Relaxed surfaces of Ag2BiTe2Zn2GaO12 (I41/acd)

Miller indices refer to the conventional cell with roughly a = 12.6 Å, c = 13.0 Å. A slab's termination, or an adsorbate's site, needn't be the most stable one. Unless it was free, the lattice is the bulk crystal's, which may come from another functional.

A (101) slab (16 Ag, 8 Bi, 8 Ga, 96 O, 16 Te and 16 Zn atoms), relaxed in r2SCAN with the first 84 atoms held:
160
Lattice="11.001 0 0 3.8037 10.3225 0 0 0 32.5012" pbc="T T F"
Ag 6.287 2.488 11.74
Zn 4.485 5.073 11.74
Ag 13.69 7.649 11.74
Zn 11.887 10.234 11.74
O 6.174 0.018 12.266
O 6.317 4.858 12.336
O 12.172 4 12.37
O 11.251 0.995 12.482
Ag 2.607 1.818 12.881
Bi 9.948 3.101 12.868
Zn 9.986 6.962 12.851
Ga 6.349 8.262 12.868
O 7.484 9.705 12.937
O 8.846 5.348 13.014
O 13.045 9.549 13.136
O 3.346 5.716 13.23
O 11.818 6.546 13.329
O 4.603 8.597 13.329
O 4.841 1.682 13.862
O 7.724 3.103 13.896
Te 7.197 5.018 13.995
Te 12.698 5.018 13.995
Te 9.099 10.18 13.995
Te 14.6 10.18 13.995
O 6.671 6.934 14.095
O 9.554 8.355 14.129
O 9.792 1.44 14.662
O 2.577 3.49 14.662
O 11.049 4.32 14.76
O 1.35 0.488 14.855
O 5.549 4.689 14.977
O 6.911 0.332 15.054
Ga 8.046 1.775 15.123
Zn 4.409 3.074 15.14
Bi 4.447 6.936 15.123
Ag 11.788 8.219 15.11
O 14.145 9.042 15.508
O 13.224 6.037 15.621
O 8.078 5.178 15.655
O 8.22 10.018 15.725
Ag 11.706 2.387 16.251
Zn 9.91 4.963 16.251
Ag 8.107 7.549 16.251
Zn 6.311 10.125 16.251
O 10.341 6.757 16.846
O 5.751 8.297 16.776
O 7.757 2.225 16.88
O 4.618 2.4 16.993
Bi 6.144 0.449 17.378
Ag 6.205 4.327 17.391
Ga 2.545 5.61 17.378
O 4.291 6.176 17.447
Zn 13.584 9.472 17.361
O 11.675 8.961 17.524
O 2.264 1.125 17.646
O 10.119 3.672 17.741
O 10.024 1.012 17.839
O 2.256 3.856 17.839
O 6.851 6.47 18.372
O 9.18 8.684 18.406
Te 3.394 2.366 18.506
Te 8.894 2.366 18.506
Te 5.295 7.527 18.506
Te 10.796 7.527 18.506
O 12.412 6.371 18.605
O 3.74 8.585 18.639
O 4.531 0.877 19.172
O 7.765 3.72 19.173
O 7.669 1.06 19.271
O 4.523 3.607 19.365
O 9.917 6.094 19.487
Ag 0.582 0.406 19.621
Bi 11.644 4.284 19.633
Zn 8.008 5.583 19.65
O 6.3 8.879 19.565
Ga 8.046 9.445 19.633
O 2.169 2.332 20.019
O 10.032 2.508 20.131
O 4.84 6.758 20.235
O 11.251 8.298 20.165
Ag 6.082 2.345 20.761
Zn 4.28 4.93 20.761
Ag 13.485 7.506 20.761
Zn 11.682 10.091 20.761
Ag 8.355 7.265 7.575
O 2.736 1.709 7.823
O 4.523 7.325 7.826
O 9.163 3.796 8.131
O 12.549 7.777 8.077
Ag 13.824 9.669 8.19
O 8.384 0.99 8.273
O 4.411 3.833 8.322
Bi 2.845 5.985 8.333
Zn 2.119 0.087 8.478
O 10.163 6.585 8.491
O 6.894 8.705 8.564
Ga 6.669 0.975 8.837
Zn 6.155 4.263 8.907
O 6.675 6.061 9.036
O 10.122 9.412 8.973
O 10.815 1.556 9.194
O 4.92 1.174 9.313
Te 9.167 2.462 9.343
Te 3.439 2.546 9.368
O 1.993 3.822 9.399
Te 5.55 7.568 9.403
O 7.105 2.754 9.524
Te 11.194 7.775 9.454
O 4.643 9.268 9.682
O 12.238 6.238 10.186
O 4.177 6.414 10.235
Ag 8.581 5.663 10.308
O 2.589 1.111 10.417
O 12.309 8.94 10.424
Ga 11.815 4.491 10.596
Bi 8.419 9.504 10.571
Zn 0.629 0.66 10.678
O 10.088 3.847 10.663
O 4.147 3.287 10.988
O 9.873 7.69 10.982
O 8.808 1.667 11.119
O 6.535 7.816 11.089
O 8.523 9.066 21.347
O 2.352 5.185 21.408
O 13.428 9.635 21.565
O 7.64 5.839 21.665
Ag 9.729 6.965 21.732
Zn 2.459 1.54 21.837
Ga 9.664 2.918 21.901
O 10.953 4.249 21.949
O 5.023 10.306 21.951
O 4.352 1.284 22.145
Bi 6.197 8.351 22.151
O 6.897 0.443 22.35
O 7.878 3.212 22.363
O 5.157 4.841 22.441
O 9.946 1.548 23.046
Te 8.913 10.091 23.03
O 2.218 2.977 23.119
Te 12.557 4.735 23.117
O 4.109 8.057 23.089
Te 7.01 4.886 23.203
O 11.648 6.499 23.207
Te 14.414 10.022 23.161
Ga 4.399 6.275 23.589
Zn 11.723 8.379 23.554
O 9.83 8.51 23.606
O 7.26 9.485 23.668
O 6.184 6.452 24.035
Bi 7.557 1.646 24.163
O 2.965 5.414 24.222
Zn 10.128 5.742 24.16
O 12.877 9.616 24.227
Ag 4.177 2.819 24.266
O 8.476 5.076 24.343
O 6.352 3.529 24.385
O 0.63 0.078 24.639
O 5.592 0.797 24.57
O 11.473 4.372 24.639
Ag 11.639 2.192 25.007

A (112) slab (16 Ag, 8 Bi, 8 Ga, 96 O, 16 Te and 16 Zn atoms), relaxed in r2SCAN with the first 68 atoms held:
160
Lattice="11.001 0 0 0 17.7964 0 0 0 26.2685" pbc="T T F"
Ag 0.705 1.125 11.18
Ag 6.205 7.773 11.18
Zn 0.681 9.994 11.163
Zn 6.182 16.701 11.163
O 9.349 0.214 11.253
O 3.849 8.684 11.253
O 5.822 2.747 11.403
O 0.321 6.151 11.403
O 9.147 4.235 11.531
O 3.647 4.663 11.531
O 9.773 9.636 11.562
O 4.273 17.059 11.562
O 6.433 12.401 11.848
O 9.571 12.609 11.839
O 4.071 14.085 11.839
O 0.933 14.293 11.848
O 0.675 3.47 11.867
O 6.176 5.428 11.867
O 2.939 1.505 12.094
O 8.44 7.393 12.094
Zn 2.507 3.353 12.49
Zn 8.008 5.545 12.49
O 7.279 9.844 12.462
Ag 2.484 12.222 12.473
Ag 7.984 14.472 12.473
O 1.778 16.85 12.462
O 1.839 9.877 12.713
O 7.339 16.817 12.713
O 7.89 1.702 12.907
O 2.389 7.196 12.907
Te 3.394 0 13.134
Te 8.894 0 13.134
Ga 6.144 2.225 13.134
Ga 0.643 6.674 13.134
Te 3.394 8.898 13.134
Te 8.894 8.898 13.134
Ga 6.144 11.123 13.134
Ga 0.643 15.572 13.134
O 4.398 10.6 13.362
O 9.898 16.094 13.362
O 10.449 0.979 13.555
O 4.949 7.919 13.555
O 5.009 0.946 13.806
Ag 9.804 3.324 13.796
Ag 4.304 5.574 13.796
O 10.51 7.952 13.806
Zn 9.781 12.251 13.779
Zn 4.28 14.443 13.779
O 9.349 10.404 14.174
O 3.848 16.291 14.174
O 5.855 3.503 14.421
O 2.717 3.711 14.429
O 8.217 5.187 14.429
O 0.354 5.395 14.421
O 0.612 12.368 14.401
O 6.112 14.326 14.401
O 2.515 0.738 14.707
O 8.015 8.16 14.707
O 3.14 13.134 14.737
O 8.641 13.561 14.737
O 6.466 11.645 14.865
O 0.965 15.049 14.865
O 2.938 9.112 15.015
O 8.439 17.583 15.015
Zn 0.605 1.096 15.106
Zn 6.106 7.802 15.106
Ag 0.582 10.023 15.089
Ag 6.082 16.672 15.089
O 0.276 1.016 7.132
O 6.471 15.769 7.608
Te 7.311 17.607 7.81
Te 1.807 17.745 7.819
Ga 10.068 1.804 8.11
O 8.301 1.697 8.176
O 8.945 16.8 8.181
O 2.958 10.452 8.459
Ag 8.064 14.264 8.537
O 2.528 1.464 8.596
Ga 5.002 15.49 8.61
O 3.574 16.642 8.664
Ag 2.125 12.176 8.899
Zn 2.573 3.306 9.117
O 9.528 12.673 9.127
O 4.032 13.948 9.082
O 4.444 3.376 9.196
O 9.864 5.58 9.272
Zn 7.885 5.879 9.327
O 6.393 12.478 9.264
O 1.053 14.011 9.256
O 1.369 4.661 9.422
O 8.051 7.7 9.424
O 0.88 17.133 9.378
O 6.967 4.257 9.537
O 6.63 0.054 9.57
O 10.29 2.815 9.606
O 4.858 6.159 9.626
Zn 4.315 10.085 9.654
Ag 9.986 7.855 9.921
O 6.104 9.643 9.938
Zn 9.909 16.737 9.873
Ag 4.414 1.11 10.014
O 0.995 8.42 10.077
Bi 7.712 10.942 10.248
O 6.04 14.97 10.249
Bi 7.989 2.411 10.471
Te 5.232 4.539 10.469
Te 10.822 4.504 10.52
Bi 2.556 6.967 10.466
Te 5.166 13.197 10.522
Te 10.632 13.375 10.469
Bi 2.475 15.451 10.459
O 0.811 11.806 10.555
O 9.651 14.995 10.553
O 4.015 11.746 10.683
O 8.273 2.848 15.586
O 0.475 2.908 15.714
Te 7.122 4.299 15.746
O 2.636 6.097 15.716
Te 1.466 13.402 15.749
Te 1.656 4.477 15.8
Bi 9.813 6.552 15.81
Bi 4.299 11.309 15.798
Te 7.056 13.437 15.799
Bi 9.731 15.866 15.802
Bi 4.576 2.044 16.02
O 6.248 6.072 16.02
O 0.291 17.318 16.192
O 6.184 0.745 16.331
Ag 7.874 10.009 16.255
Ag 2.302 16.753 16.347
Zn 2.379 7.839 16.396
Zn 7.973 1.186 16.614
O 7.43 15.057 16.642
O 5.658 8.952 16.698
O 1.998 11.713 16.663
O 5.321 13.156 16.732
O 10.918 13.56 16.847
O 4.236 16.599 16.844
O 0.407 8.235 16.891
Zn 4.403 14.777 16.942
O 5.894 3.579 17.004
O 0.233 5.113 17.013
O 2.423 14.478 16.997
O 2.76 3.774 17.142
O 7.844 12.274 17.073
O 8.256 5.05 17.186
Zn 9.715 12.204 17.151
Ag 10.163 3.278 17.37
O 8.714 7.743 17.605
Ag 4.224 5.365 17.731
Ga 7.285 6.592 17.658
O 9.76 10.362 17.673
O 9.33 1.554 17.809
O 3.343 7.902 18.087
O 3.987 10.595 18.093
Ga 2.22 10.702 18.159
Te 10.481 8.847 18.449
Te 4.977 8.708 18.459
O 5.817 6.87 18.66
O 1.011 9.915 19.137

A (101) slab (16 Ag, 8 Bi, 8 Ga, 96 O, 16 Te and 16 Zn atoms), relaxed in r2SCAN with the first 94 atoms held:
160
Lattice="11.001 0 0 3.8037 10.3225 0 0 0 33.2676" pbc="T T F"
O 6.174 0.018 11.636
O 12.172 4 11.74
O 6.317 4.858 11.707
O 11.251 0.995 11.853
Bi 9.948 3.101 12.238
Zn 9.986 6.962 12.222
Ga 6.349 8.262 12.238
Ag 2.607 1.818 12.251
O 7.484 9.705 12.307
O 8.846 5.348 12.384
O 13.045 9.549 12.507
O 3.346 5.716 12.601
O 11.818 6.546 12.699
O 4.603 8.597 12.699
O 4.841 1.682 13.233
O 7.724 3.103 13.266
Te 7.197 5.018 13.366
Te 12.698 5.018 13.366
Te 9.099 10.18 13.366
Te 14.6 10.18 13.366
O 6.671 6.934 13.466
O 9.554 8.355 13.499
O 9.792 1.44 14.032
O 2.577 3.49 14.033
O 11.049 4.32 14.131
O 1.35 0.488 14.225
O 5.549 4.689 14.348
O 6.911 0.332 14.425
Ga 8.046 1.775 14.493
Zn 4.409 3.074 14.51
Bi 4.447 6.936 14.493
Ag 11.788 8.219 14.481
O 14.145 9.042 14.879
O 8.078 5.178 15.025
O 13.224 6.037 14.992
O 8.22 10.018 15.096
Ag 11.706 2.387 15.621
Zn 9.91 4.963 15.621
Ag 8.107 7.549 15.621
Zn 6.311 10.125 15.621
O 5.751 8.297 16.147
O 10.341 6.757 16.217
O 7.757 2.225 16.251
O 4.618 2.4 16.363
Bi 6.144 0.449 16.749
Ga 2.545 5.61 16.749
Zn 13.584 9.472 16.732
Ag 6.205 4.327 16.761
O 4.291 6.176 16.817
O 11.675 8.961 16.894
O 2.264 1.125 17.017
O 10.119 3.672 17.111
O 10.024 1.012 17.209
O 2.256 3.856 17.21
O 6.851 6.47 17.743
O 9.18 8.684 17.776
Te 3.394 2.366 17.876
Te 8.894 2.366 17.876
Te 5.295 7.527 17.876
Te 10.796 7.527 17.876
O 12.412 6.371 17.976
O 3.74 8.585 18.01
O 4.531 0.877 18.543
O 7.765 3.72 18.543
O 7.669 1.06 18.641
O 4.523 3.607 18.735
O 9.917 6.094 18.858
O 6.3 8.879 18.935
Ag 0.582 0.406 18.991
Bi 11.644 4.284 19.004
Zn 8.008 5.583 19.02
Ga 8.046 9.445 19.004
O 2.169 2.332 19.389
O 10.032 2.508 19.502
O 11.251 8.298 19.536
O 4.84 6.758 19.606
Ag 6.082 2.345 20.131
Zn 4.28 4.93 20.131
Ag 13.485 7.506 20.131
Zn 11.682 10.091 20.131
O 2.371 5.037 20.657
O 13.514 9.877 20.727
O 8.368 9.018 20.761
O 7.447 6.013 20.874
Zn 2.378 1.658 21.242
Ga 9.743 2.958 21.259
O 10.877 4.4 21.328
Ag 9.804 6.836 21.272
Bi 6.144 8.119 21.259
O 1.239 0.043 21.405
O 5.437 4.245 21.527
O 6.739 0.412 21.622
O 4.21 1.242 21.72
O 7.997 3.293 21.72
O 4.305 7.663 7.305
O 12.453 7.8 7.441
O 8.229 1.242 7.699
O 4.646 3.961 7.682
Bi 2.856 6.082 7.728
Ag 13.762 9.584 7.74
O 9.781 9.041 7.76
Zn 6.352 4.521 8.081
O 6.529 9.135 8.229
Ga 6.843 0.233 8.334
O 8.166 3.865 8.347
O 6.64 6.379 8.259
O 10.718 1.403 8.581
Te 10.85 7.603 8.639
Te 3.637 2.6 8.661
O 2.026 3.742 8.658
Te 5.434 7.745 8.848
Te 9.176 2.4 8.902
O 5.468 1.207 9.021
O 12.324 6.23 9.547
O 4.201 6.314 9.546
O 11.65 9.278 9.453
O 4.193 8.972 9.69
Bi 8.008 9.706 9.78
O 10.253 3.721 9.915
Zn 0.885 0.477 9.99
Ga 11.988 4.464 9.95
Ag 8.134 5.802 10.008
O 2.729 1.014 10.073
O 4.135 3.32 10.336
O 9.795 7.457 10.329
O 8.504 1.772 10.537
O 6.513 7.742 10.516
Zn 4.461 5.083 11.086
Ag 13.582 7.661 11.073
Ag 6.127 2.423 11.163
Zn 11.822 10.139 11.192
O 9.973 1.612 22.445
O 1.844 2.972 22.434
Te 12.482 4.785 22.441
Te 6.985 4.871 22.39
O 12.169 6.654 22.353
O 3.975 8.157 22.423
Te 8.952 10.124 22.43
Te 14.382 10.097 22.414
O 9.82 8.503 23.03
O 5.927 6.427 23.092
Ga 4.116 6.498 23.107
Zn 11.693 8.306 23.095
O 8.521 5.568 23.202
O 7.299 9.234 23.22
O 3.154 5.087 23.463
O 12.869 9.675 23.474
Bi 7.895 1.919 23.758
O 6.546 3.71 23.875
O 0.537 0.142 24.031
O 5.472 0.733 24.038
Ag 4.363 2.789 24.024
Zn 2.499 0.296 24.06
O 11.535 4.571 24.079
Ag 8.292 7.635 24.504
Ag 11.509 2.393 24.611
O 2.523 1.98 24.819
O 9.44 2.957 24.8
Zn 9.602 4.876 24.771
O 9.311 6.441 25.706

A (110) slab (16 Ag, 8 Bi, 8 Ga, 96 O, 16 Te and 16 Zn atoms), relaxed in r2SCAN with the first 84 atoms held:
160
Lattice="11.001 0 0 -3.3936 10.4645 0 0 0 32.2564" pbc="T T F"
O 8.407 2.389 11.483
O 4.701 8.076 11.483
O 2.356 1.576 11.679
O -0.25 8.888 11.679
Ag 4.591 0.661 12.06
Zn 4.69 4.588 12.089
Zn 8.418 5.877 12.089
Ag -2.484 9.803 12.06
O 5.847 3.037 12.205
O 0.286 3.288 12.238
O 1.821 7.176 12.238
O 7.261 7.427 12.205
O 2.781 4.189 12.447
O -0.674 6.276 12.447
O 6.947 0.735 12.971
O 6.161 9.729 12.971
Te 1.902 2.616 13.184
Te 7.402 2.616 13.184
Te 0.205 7.848 13.184
Te 5.706 7.848 13.184
O 7.858 4.497 13.398
O 5.25 5.968 13.398
O 1.023 1.043 13.922
O 1.084 9.421 13.922
O 3.517 1.944 14.131
O -1.411 8.52 14.131
O 8.957 2.195 14.164
O 4.151 8.269 14.164
Zn 10.115 0.644 14.28
Ag -0.787 4.571 14.309
Ag 2.894 5.894 14.309
Zn 2.993 9.82 14.28
O 1.447 3.656 14.69
O 0.66 6.809 14.69
O 6.398 2.844 14.886
O 6.71 7.621 14.886
Bi 2.75 0 15.409
Ga 4.652 2.616 15.409
Bi 6.554 5.232 15.409
Ga -2.545 7.848 15.409
O 4.33 4.347 15.932
O 8.778 6.117 15.932
O 9.872 0.112 16.128
O 3.236 10.353 16.128
Ag 8.312 1.955 16.509
Zn 1.015 3.26 16.538
Zn 1.091 7.204 16.538
Ag 4.796 8.51 16.509
O 4.363 1.33 16.687
O -0.817 3.883 16.654
O 2.923 6.582 16.654
O -2.256 9.135 16.687
O 1.225 1.321 16.896
O 0.882 9.143 16.896
O 7.656 4.219 17.42
O 5.452 6.245 17.42
Te 0 0 17.634
Te 5.501 0 17.634
Te -1.697 5.232 17.634
Te 3.804 5.232 17.634
O 2.155 4.219 17.847
O -0.048 6.245 17.847
O 6.725 1.321 18.371
O 6.383 9.143 18.371
O 9.863 1.33 18.58
O 4.684 3.883 18.613
O 8.424 6.582 18.613
O 3.245 9.135 18.58
Zn 6.516 3.26 18.729
Zn 6.592 7.204 18.729
Ag 2.812 1.955 18.758
Ag -0.705 8.51 18.758
O 4.371 0.112 19.139
O -2.264 10.353 19.139
O -1.171 4.347 19.336
O 3.277 6.117 19.336
Bi 8.251 0 19.858
Ga -0.848 2.616 19.858
Bi 1.053 5.232 19.858
Ga 2.955 7.848 19.858
O 0.898 2.844 20.381
O 1.209 7.621 20.381
O 6.948 3.656 20.577
O 6.16 6.809 20.577
O 2.555 5.272 7.319
O 10.159 1.112 7.409
Ag 1.263 3.381 7.521
O 3.097 9.002 7.466
O 8.902 4.007 7.552
Ag 1.603 7.189 7.588
Zn 8.656 2.175 7.98
O 4.808 3.637 7.982
O 4.976 6.529 8.049
Zn 4.77 8.399 7.978
O 8.247 6.672 8.148
O 0.624 9.013 8.441
O 1.541 1.275 8.511
Te 1.996 10.337 8.483
Te 3.894 5.101 8.676
Te 0.038 0.169 8.773
Te 9.209 5.309 8.86
O 6.041 9.492 8.955
O 7.37 1.353 9.083
O -0.313 6.453 9.325
O -0.476 3.907 9.613
O 2.606 3.888 9.624
O -2.393 9.277 9.62
Ag 6.171 3.144 9.698
Zn 2.861 1.962 9.803
O 2.793 6.443 9.79
Ag 6.578 7.01 9.812
Zn -0.641 8.423 9.771
O 4.493 0.979 9.868
O 2.827 9.504 10.129
O 5.083 5.001 10.239
O 10.412 1.012 10.361
O 8.195 4.98 10.384
Bi 8.18 0.095 10.838
Bi 1.191 5.167 10.883
Ga -0.886 2.743 10.966
Ga 2.967 7.849 10.956
Zn 4.628 0.635 20.942
Ag 4.796 4.644 20.908
Ag 8.457 5.965 20.919
Zn -2.541 9.825 21.014
O 9.012 1.932 21.084
O 4.079 8.512 21.103
O -1.425 8.223 21.203
O 6.495 1.031 21.336
O 6.575 9.425 21.377
O 3.541 2.204 21.583
O 2.311 4.576 21.783
O -0.166 6.02 21.978
Te 7.431 2.562 22.062
Te 0.242 7.896 22.089
Te 5.656 7.867 22.092
Te 1.709 2.778 22.248
O 0.46 9.795 22.16
O 1.316 0.864 22.385
O 8.213 4.261 22.78
Zn 2.938 6.115 22.786
O 4.832 6.197 22.821
O 5.844 3.343 23.027
O 7.247 7.093 23.032
O 1.876 7.607 23.013
O 0.115 3.285 23.064
Ga 4.407 2.279 23.364
Zn -0.951 4.87 23.374
O 7.99 1.642 23.564
O 5.075 8.797 23.589
Ag 3.16 10.005 23.686
Ag 9.874 0.309 23.773
O -0.578 8.151 23.836
O 2.69 2.812 23.912
Bi 6.837 5.222 24.103
Bi -0.805 10.416 24.11
Ga -2.37 7.716 24.212
O 4.762 0.777 24.259
O -2.784 9.406 24.628
O 8.878 5.939 24.676

A (211) slab (16 Ag, 8 Bi, 8 Ga, 96 O, 16 Te and 16 Zn atoms), relaxed in r2SCAN with the first 67 atoms held:
160
Lattice="11.001 0 0 0.4101 18.0434 0 0 0 25.9585" pbc="T T F"
O 8.846 0.612 11.06
Ag 2.689 3.242 11.108
Bi 8.251 5.485 11.1
O 3.457 8.009 11.101
Zn 2.917 12.235 11.091
Ga 8.456 14.507 11.1
O 9.018 7.807 11.254
O 3.346 0.823 11.432
O 8.281 10.59 11.612
O 2.987 16.223 11.559
Zn 9.986 2.092 11.726
Te 1.902 8.858 11.746
Te 7.402 8.858 11.746
Zn 10.191 11.114 11.726
Te 2.107 17.88 11.746
Te 7.607 17.88 11.746
Zn 4.614 6.602 11.765
Zn 4.819 15.624 11.765
O 0.817 1.493 11.932
O 6.523 7.126 11.879
O 0.458 16.893 12.059
O 5.787 9.909 12.237
Ga 6.349 3.209 12.391
Zn 0.886 5.481 12.4
O 0.347 9.707 12.39
Bi 6.554 12.231 12.391
Ag 1.115 14.474 12.383
O 5.959 17.104 12.431
O 6.671 1.446 12.79
O 8.167 14.018 12.847
O 9.978 5.311 12.908
O 1.447 7.327 12.859
O 4.603 3.269 12.957
O 2.674 12.683 12.961
O 5.029 14.114 13.032
O 10.434 12.489 13.071
O 7.484 4.424 13.171
O 2.044 4.19 13.266
O 2.906 9.499 13.338
O 8.488 17.189 13.263
O 9.554 2.659 13.529
O 4.054 6.048 13.584
O 7.857 8.696 13.568
Bi 4.447 0.933 13.681
Ag 10.091 7.712 13.688
Ga 4.652 9.955 13.681
Zn 10.32 16.705 13.671
O 2.633 17.949 13.663
O 4.941 11.705 14.158
Ag 0.787 2.051 14.311
Te 3.599 4.306 14.326
Te 9.099 4.306 14.326
Ag 6.41 6.562 14.34
Ag 0.992 11.073 14.311
O 8.079 11.815 14.336
Te 3.804 13.328 14.326
Te 9.304 13.328 14.326
O 10.529 14.841 14.316
Ag 6.615 15.583 14.34
O 2.666 14.951 14.493
Ag 8.107 0.9 14.964
Bi 2.75 7.679 14.971
O 4.974 8.707 14.989
Zn 8.289 9.951 14.98
Ga 2.955 16.701 14.971
O 3.144 2.565 15.067
O 10.751 17.96 15.084
O 1.013 12.41 7.595
Zn 8.534 14.622 7.653
O 9.902 3.753 7.798
O 6.646 14.474 7.837
O 8.755 16.458 7.893
O 6.845 3.104 7.982
O 1.03 5.463 7.969
O 4.133 13.676 7.979
Ga 2.796 12.505 8.129
O 9.457 13.079 8.089
Ag 8.588 2.098 8.235
O 3.188 10.755 8.16
O 10.18 0.672 8.277
O 6.266 11.801 8.414
O 0.47 15.092 8.369
O 9.853 9.261 8.639
Bi 0.979 10.09 8.689
Ag 8.294 10.891 8.668
Ag 6.592 16.581 8.714
Ga 0.647 1.304 9.028
Te 5.745 4.218 8.971
O 7.079 5.702 8.985
Ag 2.791 5.771 9.007
Te 11.072 13.363 9.025
O 1.227 2.943 9.137
Te 5.68 13.462 9.123
Te 10.961 4.479 9.157
Ag 4.918 10.14 9.237
Ag 2.792 15.57 9.202
Bi 10.201 16.812 9.367
O 4.301 2.985 9.461
O 9.816 6.063 9.5
Zn 6.06 7.234 9.47
Ga 10.11 7.858 9.719
O 1.911 13.311 9.803
O 1.854 17.897 9.785
O 4.697 5.857 9.936
O 6.75 8.93 9.906
O 10.831 11.611 9.89
O 5.166 15.156 9.922
O 6.284 0.392 10.131
Zn 4.642 1.263 10.098
O 0.911 8.235 10.163
O 7.223 13.368 10.403
O 9.773 3.653 10.518
O 1.14 5.089 10.572
O 4.785 12.474 10.564
O 10.204 14.231 10.558
O 6.579 3.792 10.691
O 2.289 10.41 10.694
O 8.104 16.263 10.75
O 8.525 5.976 15.116
O 5.216 4.418 15.392
O 4.549 17.414 15.488
O 10.651 4.232 15.578
O 2.545 12.468 15.624
O 8.148 14.211 15.551
O 2.721 5.323 15.692
O 4.876 13.959 15.702
O 5.873 1.277 15.762
O 8.252 3.363 15.812
O 9.746 8.902 15.792
O 10.42 12.704 15.756
Zn 6.396 3.062 15.856
O 1.513 9.407 15.953
Bi 0.804 14.389 16.149
Ag 6.449 12.472 16.255
O 1.728 16.658 16.315
O 6.98 16.817 16.259
O 0.943 6.987 16.388
O 6.919 10.154 16.405
Ga 1.053 5.128 16.487
Zn 8.519 15.88 16.5
O 0.654 1.543 16.631
Zn 8.52 7.198 16.627
Zn 2.696 10.829 16.63
Te 5.473 9.028 16.823
Te 11.187 17.754 16.935
Zn 2.441 2.347 17.048
Ag 5.037 5.861 17.047
O 10.3 15.965 16.996
Te 5.56 18.042 17.045
O 6.68 7.58 17.143
Te 11.08 8.588 17.12
O 9.195 0.85 17.245
O 4.026 7.866 17.217
O 4.448 10.526 17.306
Bi 10.145 2.799 17.459
O 3.873 1.309 17.624
O 1.285 3.841 17.71
O 9.869 7.43 17.967
O 0.578 9.731 18.411
O 0.721 17.784 18.651
